Relaxed structures: Imma Zn2SnO4(001) [spinel (100)] on Imma SiB3(100)

2 cells of Zn2SnO4(001) on 1 of SiB3(100), with [100] along [001]; the film is strained by +3.6% and +0.6% in the plane and −2.4% along its normal. The learned potential PET-MAD placed the film on the substrate, for up to three pairs of terminations. DFT then relaxed up to 6 Å on each side of the interface, with the rest of the substrate held and the rest of the film rigid, and the same atoms of each slab alone.

The interface (144 B, 96 O, 48 Si, 24 Sn and 48 Zn atoms), relaxed in r2SCAN+rVV10:
360
Lattice="6.1996 0 0 0 12.5422 0 0 0 64" pbc="T T F"
Si 5.349 9.391 7.446
Si 0.878 3.12 7.46
B 5.392 0.054 7.929
B 5.416 6.2 7.926
B 0.81 6.325 7.934
B 0.786 12.472 7.93
B 0.09 1.461 8.318
B 0.117 4.791 8.329
B 6.113 7.732 8.319
B 6.087 11.064 8.327
B 1.468 0.83 9.224
B 4.787 1.018 9.203
Si 3.071 1.993 9.226
Si 3.091 4.279 9.249
B 4.809 5.244 9.205
B 1.488 5.439 9.236
B 4.734 7.1 9.222
B 1.415 7.292 9.206
Si 3.13 8.266 9.221
Si 3.109 10.549 9.248
B 1.392 11.515 9.207
B 4.713 11.708 9.23
B 0.035 1.424 10.153
B 0.052 4.848 10.16
B 6.164 7.695 10.153
B 6.149 11.119 10.158
B 5.236 0.046 10.668
B 5.247 6.225 10.667
B 0.963 6.318 10.67
B 0.952 12.495 10.667
Si 0.398 3.131 11.202
Si 5.808 9.403 11.202
Si 2.701 3.131 11.496
Si 3.504 9.402 11.495
B 4.063 0.028 11.931
B 4.067 6.243 11.93
B 2.137 6.299 11.931
B 2.132 12.514 11.93
B 3.08 1.409 12.476
B 3.081 4.861 12.475
B 3.12 7.68 12.476
B 3.12 11.132 12.475
B 1.681 0.869 13.392
B 4.488 0.934 13.392
Si 6.184 1.94 13.392
Si 6.184 4.332 13.392
B 4.488 5.337 13.392
B 1.681 5.402 13.392
B 4.519 7.14 13.392
B 1.712 7.205 13.392
Si 0.016 8.211 13.392
Si 0.016 10.603 13.392
B 1.712 11.608 13.392
B 4.519 11.673 13.392
B 3.084 1.414 14.318
B 3.084 4.857 14.318
B 3.116 7.685 14.318
B 3.116 11.128 14.318
B 4.062 0.02 14.855
B 2.137 6.291 14.855
B 4.062 6.251 14.855
B 2.137 12.522 14.855
Si 2.706 3.136 15.328
Si 3.494 9.407 15.328
Si 0.394 3.136 15.632
Si 5.806 9.407 15.632
B 5.237 0.02 16.105
B 0.963 6.291 16.105
B 5.237 6.251 16.105
B 0.963 12.522 16.105
B 0.016 1.414 16.642
B 0.016 4.857 16.642
B 6.184 7.685 16.642
B 6.184 11.128 16.642
B 1.419 0.869 17.568
B 4.812 0.934 17.568
Si 3.116 1.94 17.568
Si 3.116 4.332 17.568
B 4.812 5.337 17.568
B 1.419 5.402 17.568
B 4.781 7.14 17.568
B 1.388 7.205 17.568
Si 3.084 8.211 17.568
Si 3.084 10.603 17.568
B 1.388 11.608 17.568
B 4.781 11.673 17.568
B 0.016 1.414 18.494
B 0.016 4.857 18.494
B 6.184 7.685 18.494
B 6.184 11.128 18.494
B 5.237 0.02 19.031
B 0.963 6.291 19.031
B 5.237 6.251 19.031
B 0.963 12.522 19.031
Si 0.394 3.136 19.504
Si 5.806 9.407 19.504
Si 2.706 3.136 19.808
Si 3.494 9.407 19.808
B 4.062 0.02 20.282
B 2.137 6.291 20.282
B 4.062 6.251 20.282
B 2.137 12.522 20.282
B 3.084 1.414 20.818
B 3.084 4.857 20.818
B 3.116 7.685 20.818
B 3.116 11.128 20.818
B 1.681 0.869 21.744
B 4.488 0.934 21.744
Si 6.184 1.94 21.744
Si 6.184 4.332 21.744
B 4.488 5.337 21.744
B 1.681 5.402 21.744
B 4.519 7.14 21.744
B 1.712 7.205 21.744
Si 0.016 8.211 21.744
Si 0.016 10.603 21.744
B 1.712 11.608 21.744
B 4.519 11.673 21.744
B 3.084 1.414 22.671
B 3.084 4.857 22.671
B 3.116 7.685 22.671
B 3.116 11.128 22.671
B 4.062 0.02 23.207
B 2.137 6.291 23.207
B 4.062 6.251 23.207
B 2.137 12.522 23.207
Si 2.706 3.136 23.68
Si 3.494 9.407 23.68
Si 0.394 3.136 23.985
Si 5.806 9.407 23.985
B 5.237 0.02 24.458
B 0.963 6.291 24.458
B 5.237 6.251 24.458
B 0.963 12.522 24.458
B 0.016 1.414 24.994
B 0.016 4.857 24.994
B 6.184 7.685 24.994
B 6.184 11.128 24.994
B 1.419 0.869 25.921
B 4.812 0.934 25.921
Si 3.116 1.94 25.921
Si 3.116 4.332 25.921
B 4.812 5.337 25.921
B 1.419 5.402 25.921
B 4.781 7.14 25.921
B 1.388 7.205 25.921
Si 3.084 8.211 25.921
Si 3.084 10.603 25.921
B 1.388 11.608 25.921
B 4.781 11.673 25.921
B 0.016 1.417 26.838
B 0.016 4.855 26.838
B 6.184 7.688 26.838
B 6.184 11.126 26.838
B 5.237 0.019 27.387
B 0.963 6.29 27.387
B 5.237 6.253 27.387
B 0.963 12.524 27.387
Si 0.389 3.136 27.801
Si 5.811 9.407 27.801
Si 2.703 3.136 28.183
Si 3.497 9.408 28.182
B 4.069 0.015 28.652
B 2.131 6.286 28.652
B 4.069 6.258 28.652
B 2.131 12.528 28.652
B 3.091 1.407 29.184
B 3.091 4.866 29.185
B 3.109 7.679 29.184
B 3.11 11.137 29.185
B 1.677 0.884 30.114
B 4.51 0.921 30.111
B 1.677 5.389 30.115
B 4.51 5.352 30.111
B 1.691 7.192 30.111
B 4.524 7.155 30.114
B 1.691 11.623 30.112
B 4.524 11.66 30.114
Si 6.197 1.956 30.192
Si 6.197 4.318 30.194
Si 0.004 8.227 30.192
Si 0.004 10.589 30.193
B 3.09 1.456 31.004
B 3.09 4.817 31.004
B 3.111 7.728 31.004
B 3.111 11.088 31.004
B 3.967 0.008 31.559
B 2.234 6.28 31.56
B 3.967 6.266 31.559
B 2.234 12.537 31.56
Si 3.091 3.137 32.105
Si 3.109 9.408 32.105
Sn 0.001 1.597 32.847
Sn 0.001 4.678 32.847
Sn 0 7.868 32.847
Sn 0 10.949 32.847
O 4.605 0.006 32.883
O 1.596 6.277 32.883
O 4.605 6.268 32.883
O 1.596 12.54 32.883
O 1.719 3.137 33.111
O 4.472 3.137 33.099
O 1.728 9.408 33.099
O 4.482 9.408 33.111
Zn 3.101 0.002 34.303
Zn 3.101 6.273 34.303
O 6.198 1.662 34.899
O 6.198 4.613 34.899
O 0.003 7.933 34.899
O 0.004 10.884 34.899
Zn 1.534 3.138 35.142
Zn 4.659 3.138 35.134
Zn 1.542 9.409 35.134
Zn 4.668 9.409 35.142
O 3.099 1.687 35.252
O 3.099 4.589 35.252
O 3.102 7.957 35.252
O 3.102 10.86 35.252
Zn 0.001 0.002 36.041
Zn 0.001 6.273 36.041
O 1.678 0.003 37.226
O 4.524 0.002 37.226
O 1.678 3.138 37.24
O 4.524 3.138 37.238
O 1.678 6.273 37.226
O 4.524 6.274 37.226
O 1.678 9.409 37.239
O 4.524 9.409 37.24
Sn 3.102 1.569 37.26
Sn 3.102 4.706 37.26
Sn 3.1 7.841 37.26
Sn 3.1 10.977 37.26
Zn 0.001 3.138 38.401
Zn 0.001 9.409 38.401
O 3.101 1.447 39.276
O 3.101 4.829 39.277
O 3.101 7.718 39.276
O 3.101 11.101 39.277
Zn 1.55 0.002 39.358
Zn 4.65 0.002 39.359
O 0.001 1.447 39.441
O 0.001 4.829 39.441
Zn 1.55 6.273 39.358
Zn 4.65 6.273 39.359
O 0.001 7.718 39.441
O 0.001 11.1 39.441
Zn 3.101 3.138 40.316
Zn 3.101 9.409 40.316
O 1.415 0.003 41.483
O 4.788 0.003 41.483
Sn 0.002 1.57 41.471
O 1.415 3.138 41.46
O 4.788 3.138 41.46
Sn 0.002 4.706 41.472
O 1.415 6.274 41.483
O 4.788 6.274 41.483
Sn 0.002 7.841 41.471
O 1.415 9.409 41.46
O 4.788 9.409 41.46
Sn 0.002 10.977 41.472
Zn 3.101 0.003 42.626
Zn 3.101 6.274 42.626
O 0.001 1.694 43.502
O 0.001 4.582 43.502
O 0.001 7.965 43.502
O 0.001 10.853 43.502
Zn 1.55 3.138 43.585
Zn 4.65 3.138 43.583
Zn 1.55 9.409 43.585
Zn 4.65 9.409 43.583
O 3.101 1.693 43.667
O 3.101 4.583 43.666
O 3.101 7.964 43.667
O 3.101 10.854 43.666
Zn 0.001 0.002 44.542
Zn 0.001 6.274 44.542
O 1.688 0.003 45.685
O 4.514 0.003 45.685
Sn 3.102 1.571 45.697
O 1.688 3.138 45.708
O 4.515 3.138 45.708
Sn 3.101 4.706 45.696
O 1.688 6.274 45.685
O 4.514 6.274 45.685
Sn 3.102 7.842 45.697
O 1.688 9.409 45.708
O 4.515 9.409 45.708
Sn 3.101 10.977 45.696
Zn 0.001 3.138 46.852
Zn 0.001 9.409 46.852
O 3.101 1.447 47.727
O 3.101 4.829 47.727
O 3.101 7.718 47.727
O 3.101 11.101 47.727
Zn 1.55 0.002 47.809
Zn 4.65 0.002 47.81
Zn 1.55 6.273 47.809
Zn 4.65 6.273 47.81
O 0.001 1.447 47.892
O 0.001 4.829 47.892
O 0.001 7.718 47.892
O 0.001 11.1 47.892
Zn 3.101 3.138 48.767
Zn 3.101 9.409 48.767
O 1.415 0.003 49.933
O 4.788 0.003 49.933
Sn 0.002 1.57 49.922
O 1.415 3.138 49.911
O 4.788 3.138 49.911
Sn 0.002 4.706 49.923
O 1.415 6.274 49.933
O 4.788 6.274 49.933
Sn 0.002 7.841 49.922
O 1.415 9.409 49.911
O 4.788 9.409 49.911
Sn 0.002 10.977 49.923
Zn 3.101 0.003 51.077
Zn 3.101 6.274 51.077
O 0.001 1.694 51.953
Zn 1.55 3.138 52.035
Zn 4.65 3.138 52.034
O 0.001 4.582 51.952
O 0.001 7.965 51.953
Zn 1.55 9.409 52.035
Zn 4.65 9.409 52.034
O 0.001 10.853 51.952
O 3.101 1.702 52.077
O 3.101 4.575 52.077
O 3.101 7.974 52.077
O 3.101 10.846 52.077
Zn 0.003 0.002 52.978
Zn 0.003 6.273 52.978
O 1.704 0.001 54.087
O 4.497 0.002 54.085
Sn 3.101 1.548 54.103
Sn 3.101 4.726 54.102
O 1.704 6.272 54.087
O 4.497 6.273 54.085
Sn 3.101 7.819 54.103
Sn 3.101 10.997 54.102
O 1.734 3.138 54.194
O 4.467 3.138 54.192
O 1.734 9.409 54.194
O 4.467 9.409 54.192
Zn -0.001 3.136 55.505
Zn -0.001 9.407 55.505
Zn 4.854 0 56.201
O 3.1 1.359 56.205
O 3.095 4.911 56.205
Zn 1.34 6.27 56.196
Zn 4.854 6.271 56.201
O 3.1 7.63 56.205
O 3.095 11.182 56.205
Zn 1.34 12.541 56.196
O 6.198 1.419 56.301
O 6.197 4.851 56.303
O 6.198 7.69 56.301
O 6.197 11.122 56.303
Zn 3.091 3.135 56.605
Zn 3.091 9.406 56.605

The strained slab of Imma Zn2SnO4(001) [spinel (100)] alone (96 O, 24 Sn and 48 Zn atoms), relaxed in r2SCAN+rVV10:
168
Lattice="6.1996 0 0 0 12.5422 0 0 0 38.4" pbc="T T F"
O 1.351 0.004 7.396
O 4.855 0.004 7.396
O 1.317 3.139 7.427
O 4.888 3.139 7.426
O 1.349 6.275 7.397
O 4.856 6.275 7.396
O 1.317 9.411 7.427
O 4.888 9.411 7.426
Sn 0.003 1.56 7.594
Sn 0.003 4.717 7.594
Sn 0.003 7.833 7.594
Sn 0.003 10.989 7.594
Zn 3.103 0.004 8.504
Zn 3.103 6.275 8.503
Zn 1.588 3.139 9.533
Zn 4.616 3.139 9.532
Zn 1.588 9.411 9.533
Zn 4.616 9.411 9.532
O 0.003 1.685 9.589
O 3.103 1.671 9.611
O 0.003 4.594 9.589
O 3.103 4.608 9.611
O 3.103 7.942 9.611
O 0.003 7.956 9.589
O 0.003 10.865 9.589
O 3.103 10.879 9.611
Zn 0.003 0.004 10.611
Zn 0.004 6.275 10.611
O 1.706 0.004 11.668
O 4.501 0.004 11.668
Sn 3.104 1.573 11.654
O 1.702 3.14 11.659
O 4.505 3.14 11.658
Sn 3.104 4.707 11.654
O 1.706 6.275 11.668
O 4.501 6.275 11.668
Sn 3.104 7.844 11.654
O 1.702 9.411 11.659
O 4.505 9.411 11.658
Sn 3.104 10.978 11.654
Zn 0.004 3.14 12.805
Zn 0.004 9.411 12.805
O 3.104 1.449 13.68
O 3.104 4.832 13.681
O 3.104 7.72 13.68
O 3.104 11.103 13.681
Zn 1.553 0.005 13.762
Zn 4.653 0.004 13.764
O 0.004 1.449 13.845
O 0.004 4.831 13.845
Zn 1.553 6.276 13.762
Zn 4.653 6.275 13.764
O 0.004 7.721 13.845
O 0.004 11.102 13.845
Zn 3.104 3.14 14.721
Zn 3.104 9.411 14.721
O 1.418 0.005 15.887
O 4.79 0.005 15.887
Sn 0.004 1.573 15.875
O 1.417 3.14 15.864
O 4.791 3.14 15.864
Sn 0.004 4.709 15.876
O 1.418 6.276 15.887
O 4.79 6.276 15.887
Sn 0.004 7.844 15.875
O 1.417 9.411 15.864
O 4.791 9.412 15.864
Sn 0.004 10.98 15.876
Zn 3.104 0.005 17.03
Zn 3.104 6.276 17.03
O 0.004 1.696 17.906
O 0.004 4.584 17.906
O 0.004 7.967 17.906
O 0.004 10.855 17.906
Zn 1.553 3.14 17.989
Zn 4.653 3.14 17.988
Zn 1.553 9.411 17.989
Zn 4.653 9.411 17.988
O 3.104 1.696 18.071
O 3.104 4.585 18.071
O 3.104 7.967 18.071
O 3.104 10.856 18.071
Zn 0.004 0.005 18.946
Zn 0.004 6.276 18.946
O 1.691 0.005 20.09
O 4.517 0.005 20.09
Sn 3.104 1.573 20.102
O 1.69 3.14 20.112
O 4.518 3.141 20.112
Sn 3.104 4.708 20.101
O 1.691 6.276 20.09
O 4.517 6.276 20.09
Sn 3.104 7.844 20.102
O 1.69 9.412 20.112
O 4.518 9.412 20.112
Sn 3.104 10.979 20.101
Zn 0.004 3.14 21.256
Zn 0.004 9.411 21.256
O 3.104 1.449 22.131
O 3.104 4.832 22.132
O 3.104 7.72 22.131
O 3.104 11.103 22.132
Zn 1.553 0.005 22.213
Zn 4.653 0.004 22.214
Zn 1.553 6.276 22.213
Zn 4.653 6.275 22.214
O 0.004 1.449 22.296
O 0.004 4.831 22.296
O 0.004 7.721 22.296
O 0.004 11.102 22.296
Zn 3.104 3.14 23.172
Zn 3.104 9.411 23.172
O 1.418 0.005 24.338
O 4.79 0.005 24.338
Sn 0.004 1.573 24.326
O 1.417 3.14 24.315
O 4.791 3.14 24.315
Sn 0.004 4.709 24.327
O 1.418 6.276 24.338
O 4.79 6.276 24.338
Sn 0.004 7.844 24.326
O 1.417 9.411 24.315
O 4.791 9.412 24.315
Sn 0.004 10.98 24.327
Zn 3.104 0.005 25.481
Zn 3.104 6.276 25.481
O 0.004 1.696 26.357
Zn 1.553 3.14 26.44
Zn 4.653 3.14 26.439
O 0.004 4.584 26.357
O 0.004 7.967 26.357
Zn 1.553 9.411 26.44
Zn 4.653 9.411 26.439
O 0.004 10.855 26.357
O 3.103 1.705 26.482
O 3.103 4.577 26.482
O 3.103 7.976 26.482
O 3.103 10.848 26.482
Zn 0.005 0.004 27.383
Zn 0.005 6.275 27.383
O 1.707 0.003 28.492
O 4.5 0.004 28.49
Sn 3.104 1.55 28.508
Sn 3.104 4.729 28.507
O 1.707 6.274 28.492
O 4.5 6.275 28.49
Sn 3.104 7.822 28.508
Sn 3.104 11 28.507
O 1.737 3.14 28.598
O 4.47 3.14 28.596
O 1.737 9.411 28.598
O 4.47 9.411 28.596
Zn 0.002 3.138 29.91
Zn 0.002 9.409 29.91
Zn 1.343 0.001 30.6
Zn 4.857 0.002 30.606
O 3.103 1.362 30.609
O 3.097 4.913 30.609
Zn 1.343 6.272 30.6
Zn 4.857 6.273 30.606
O 3.103 7.633 30.609
O 3.097 11.184 30.609
O 0.001 1.421 30.705
O 0 4.853 30.708
O 0.001 7.692 30.705
O 0 11.124 30.708
Zn 3.094 3.137 31.009
Zn 3.094 9.408 31.009

The interface (144 B, 96 O, 48 Si, 24 Sn and 48 Zn atoms), relaxed in r2SCAN+rVV10:
360
Lattice="6.1996 0 0 0 12.5422 0 0 0 64" pbc="T T F"
Si 0.878 3.12 7.57
Si 5.349 9.391 7.555
B 5.392 0.054 8.039
B 5.416 6.2 8.036
B 0.81 6.325 8.044
B 0.786 12.472 8.04
B 0.09 1.461 8.428
B 0.117 4.791 8.439
B 6.113 7.732 8.429
B 6.087 11.064 8.436
B 1.468 0.83 9.334
B 4.787 1.018 9.313
Si 3.071 1.993 9.336
B 4.809 5.244 9.315
B 1.488 5.439 9.345
B 4.734 7.1 9.332
B 1.415 7.292 9.315
Si 3.13 8.266 9.33
B 1.392 11.515 9.316
B 4.713 11.708 9.34
Si 3.091 4.279 9.359
Si 3.109 10.549 9.357
B 0.035 1.424 10.262
B 0.052 4.848 10.27
B 6.164 7.695 10.263
B 6.149 11.119 10.268
B 5.236 0.046 10.778
B 5.247 6.225 10.777
B 0.963 6.318 10.779
B 0.952 12.495 10.777
Si 0.398 3.131 11.311
Si 5.808 9.403 11.312
Si 2.701 3.131 11.606
Si 3.504 9.402 11.604
B 4.063 0.028 12.04
B 4.067 6.243 12.039
B 2.137 6.299 12.041
B 2.132 12.514 12.039
B 3.08 1.409 12.585
B 3.081 4.861 12.585
B 3.12 7.68 12.585
B 3.12 11.132 12.585
B 1.681 0.869 13.502
B 4.488 0.934 13.502
Si 6.184 1.94 13.502
Si 6.184 4.332 13.502
B 4.488 5.337 13.502
B 1.681 5.402 13.502
B 4.519 7.14 13.502
B 1.712 7.205 13.502
Si 0.016 8.211 13.502
Si 0.016 10.603 13.502
B 1.712 11.608 13.502
B 4.519 11.673 13.502
B 3.084 1.414 14.428
B 3.084 4.857 14.428
B 3.116 7.685 14.428
B 3.116 11.128 14.428
B 4.062 0.02 14.965
B 2.137 6.291 14.965
B 4.062 6.251 14.965
B 2.137 12.522 14.965
Si 2.706 3.136 15.438
Si 3.494 9.407 15.438
Si 0.394 3.136 15.742
Si 5.806 9.407 15.742
B 5.237 0.02 16.215
B 0.963 6.291 16.215
B 5.237 6.251 16.215
B 0.963 12.522 16.215
B 0.016 1.414 16.752
B 0.016 4.857 16.752
B 6.184 7.685 16.752
B 6.184 11.128 16.752
B 1.419 0.869 17.678
B 4.812 0.934 17.678
Si 3.116 1.94 17.678
Si 3.116 4.332 17.678
B 4.812 5.337 17.678
B 1.419 5.402 17.678
B 4.781 7.14 17.678
B 1.388 7.205 17.678
Si 3.084 8.211 17.678
Si 3.084 10.603 17.678
B 1.388 11.608 17.678
B 4.781 11.673 17.678
B 0.016 1.414 18.604
B 0.016 4.857 18.604
B 6.184 7.685 18.604
B 6.184 11.128 18.604
B 5.237 0.02 19.141
B 0.963 6.291 19.141
B 5.237 6.251 19.141
B 0.963 12.522 19.141
Si 0.394 3.136 19.614
Si 5.806 9.407 19.614
Si 2.706 3.136 19.918
Si 3.494 9.407 19.918
B 4.062 0.02 20.391
B 2.137 6.291 20.391
B 4.062 6.251 20.391
B 2.137 12.522 20.391
B 3.084 1.414 20.928
B 3.084 4.857 20.928
B 3.116 7.685 20.928
B 3.116 11.128 20.928
B 1.681 0.869 21.854
B 4.488 0.934 21.854
Si 6.184 1.94 21.854
Si 6.184 4.332 21.854
B 4.488 5.337 21.854
B 1.681 5.402 21.854
B 4.519 7.14 21.854
B 1.712 7.205 21.854
Si 0.016 8.211 21.854
Si 0.016 10.603 21.854
B 1.712 11.608 21.854
B 4.519 11.673 21.854
B 3.084 1.414 22.78
B 3.084 4.857 22.78
B 3.116 7.685 22.78
B 3.116 11.128 22.78
B 4.062 0.02 23.317
B 2.137 6.291 23.317
B 4.062 6.251 23.317
B 2.137 12.522 23.317
Si 2.706 3.136 23.79
Si 3.494 9.407 23.79
Si 0.394 3.136 24.094
Si 5.806 9.407 24.094
B 5.237 0.02 24.567
B 0.963 6.291 24.567
B 5.237 6.251 24.567
B 0.963 12.522 24.567
B 0.016 1.414 25.104
B 0.016 4.857 25.104
B 6.184 7.685 25.104
B 6.184 11.128 25.104
B 1.419 0.869 26.03
B 4.812 0.934 26.03
Si 3.116 1.94 26.03
Si 3.116 4.332 26.03
B 4.812 5.337 26.03
B 1.419 5.402 26.03
B 4.781 7.14 26.03
B 1.388 7.205 26.03
Si 3.084 8.211 26.03
Si 3.084 10.603 26.03
B 1.388 11.608 26.03
B 4.781 11.673 26.03
B 0.027 4.85 26.921
B 6.172 11.121 26.919
B 0.009 1.413 26.97
B 6.189 7.684 26.968
B 5.231 0.016 27.502
B 5.236 6.247 27.501
B 0.962 6.288 27.507
B 0.958 12.519 27.504
Si 0.393 3.161 27.901
Si 5.814 9.432 27.896
Si 2.7 3.072 28.3
Si 3.5 9.343 28.3
B 4.066 6.219 28.777
B 2.124 6.255 28.79
B 2.126 12.49 28.781
B 4.065 12.522 28.78
B 3.08 4.811 29.265
B 3.107 11.081 29.261
B 3.08 1.348 29.368
B 3.117 7.621 29.37
Si 6.178 4.189 30.038
Si 0.004 10.464 30.03
B 1.668 5.307 30.234
B 4.511 5.251 30.193
B 1.69 11.531 30.213
B 4.532 11.566 30.206
B 1.667 0.785 30.294
B 4.504 0.815 30.287
B 4.534 7.044 30.283
B 1.697 7.104 30.305
Si 6.163 1.842 30.513
Si 6.179 8.116 30.517
B 3.094 4.686 31.064
B 3.119 10.956 31.061
B 3.098 1.29 31.222
B 3.145 7.564 31.224
B 2.273 6.094 31.74
B 4.021 6.059 31.712
B 2.253 12.34 31.73
B 4.004 12.351 31.718
Si 3.111 3.055 32.182
Si 3.15 9.331 32.183
Zn 0.26 4.382 32.408
Zn 0.229 10.6 32.412
Zn 0.564 1.441 32.669
Zn 0.58 7.73 32.676
O 4.767 5.932 32.962
O 1.515 5.985 33.014
O 1.483 12.22 32.992
O 4.737 12.23 32.974
O 1.766 9.37 33.247
O 1.733 3.111 33.254
O 4.401 3.159 33.253
O 4.436 9.445 33.264
Zn 4.647 7.635 33.944
Zn 4.635 1.376 33.96
Zn 4.621 4.651 34.496
Zn 4.621 10.946 34.506
O 0.129 1.47 35.217
O 0.148 7.733 35.207
O 3.096 1.427 35.3
Sn 1.635 2.988 35.35
O 0.226 4.581 35.258
Sn 1.61 6.174 35.268
O 3.111 7.691 35.289
Sn 1.647 9.258 35.347
O 0.227 10.841 35.257
Sn 1.598 12.445 35.264
O 2.961 4.608 35.442
O 2.96 10.882 35.445
Zn 4.709 1.475 36.7
Zn 4.715 7.745 36.696
O 1.553 6.085 37.339
O 1.547 12.355 37.339
O 1.571 3.136 37.382
O 1.576 9.404 37.38
Zn 0.07 4.616 37.512
Zn 0.07 10.883 37.511
O 4.691 3.192 37.575
Zn 3.071 4.632 37.554
O 4.69 6.027 37.575
O 4.694 9.461 37.574
Zn 3.069 10.906 37.555
O 4.686 12.297 37.576
Zn 1.587 1.465 38.461
Zn 1.587 7.736 38.461
O 3.274 1.465 39.605
O 6.1 1.465 39.605
Sn 4.687 3.033 39.617
O 3.273 4.601 39.627
O 6.1 4.601 39.627
Sn 4.687 6.168 39.616
O 3.274 7.736 39.605
O 6.1 7.736 39.605
Sn 4.687 9.304 39.617
O 3.273 10.872 39.627
O 6.1 10.872 39.627
Sn 4.687 12.439 39.616
Zn 1.587 4.601 40.771
Zn 1.587 10.872 40.771
O 4.686 0.021 41.647
O 4.687 2.909 41.646
O 4.686 6.292 41.647
O 4.687 9.18 41.646
Zn 0.036 1.465 41.729
Zn 3.136 1.465 41.728
Zn 0.036 7.736 41.729
Zn 3.136 7.736 41.728
O 1.587 0.02 41.811
O 1.587 2.91 41.811
O 1.587 6.291 41.811
O 1.587 9.181 41.811
Zn 4.686 4.601 42.687
Zn 4.686 10.872 42.687
Sn 1.587 3.033 43.841
O 0.174 4.601 43.83
O 3 4.601 43.83
Sn 1.587 6.169 43.842
Sn 1.587 9.304 43.841
O 0.174 10.872 43.83
O 3 10.872 43.83
Sn 1.587 12.44 43.842
O 0.173 1.465 43.853
O 3.001 1.465 43.853
O 0.173 7.736 43.853
O 3.001 7.736 43.853
Zn 4.687 1.465 44.996
Zn 4.687 7.736 44.996
O 1.587 3.157 45.872
O 1.587 6.045 45.872
O 1.587 9.428 45.872
O 1.587 12.316 45.872
O 4.686 3.156 46.037
Zn 0.036 4.6 45.953
Zn 3.136 4.6 45.955
O 4.686 6.045 46.036
O 4.686 9.427 46.037
Zn 0.036 10.872 45.953
Zn 3.136 10.871 45.955
O 4.686 12.316 46.036
Zn 1.587 1.465 46.912
Zn 1.587 7.736 46.912
O 3.274 1.465 48.055
O 6.1 1.465 48.056
Sn 4.687 3.033 48.068
O 3.273 4.601 48.078
O 6.1 4.601 48.078
Sn 4.687 6.168 48.066
O 3.274 7.736 48.055
O 6.1 7.736 48.056
Sn 4.687 9.304 48.068
O 3.273 10.872 48.078
O 6.1 10.872 48.078
Sn 4.687 12.439 48.066
Zn 1.587 4.601 49.221
Zn 1.587 10.872 49.221
O 4.686 0.021 50.098
O 4.687 2.909 50.097
O 4.686 6.292 50.098
O 4.687 9.18 50.097
Zn 0.036 1.465 50.18
Zn 3.136 1.465 50.179
Zn 0.036 7.736 50.18
Zn 3.136 7.736 50.179
O 1.587 0.02 50.262
O 1.587 2.91 50.262
O 1.587 6.291 50.262
O 1.587 9.181 50.262
Zn 4.686 4.601 51.137
Zn 4.686 10.872 51.137
O 0.186 1.464 52.272
O 2.986 1.464 52.272
Sn 1.587 3.032 52.293
O 0.185 4.599 52.28
O 2.988 4.6 52.279
Sn 1.587 6.167 52.293
O 0.186 7.735 52.272
O 2.986 7.735 52.272
Sn 1.587 9.303 52.293
O 0.185 10.87 52.28
O 2.988 10.871 52.279
Sn 1.587 12.438 52.293
Zn 4.686 1.463 53.347
Zn 4.686 7.734 53.347
O 1.583 3.133 54.336
O 4.683 3.153 54.344
O 4.683 6.046 54.346
O 1.585 6.064 54.336
O 1.583 9.404 54.336
O 4.683 9.424 54.344
O 1.585 12.335 54.336
O 4.683 12.318 54.346
Zn 0.067 4.599 54.41
Zn 3.096 4.599 54.415
Zn 0.067 10.87 54.41
Zn 3.096 10.87 54.415
Zn 1.586 1.462 55.454
Zn 1.586 7.734 55.454
Sn 4.685 3.022 56.345
Sn 4.685 6.176 56.346
Sn 4.685 9.293 56.345
Sn 4.685 12.447 56.346
O 6.03 1.463 56.548
O 3.37 4.599 56.512
O 5.998 4.599 56.51
O 6.03 7.734 56.548
O 3.37 10.87 56.512
O 5.998 10.87 56.51
O 3.338 1.463 56.55
O 3.338 7.734 56.55
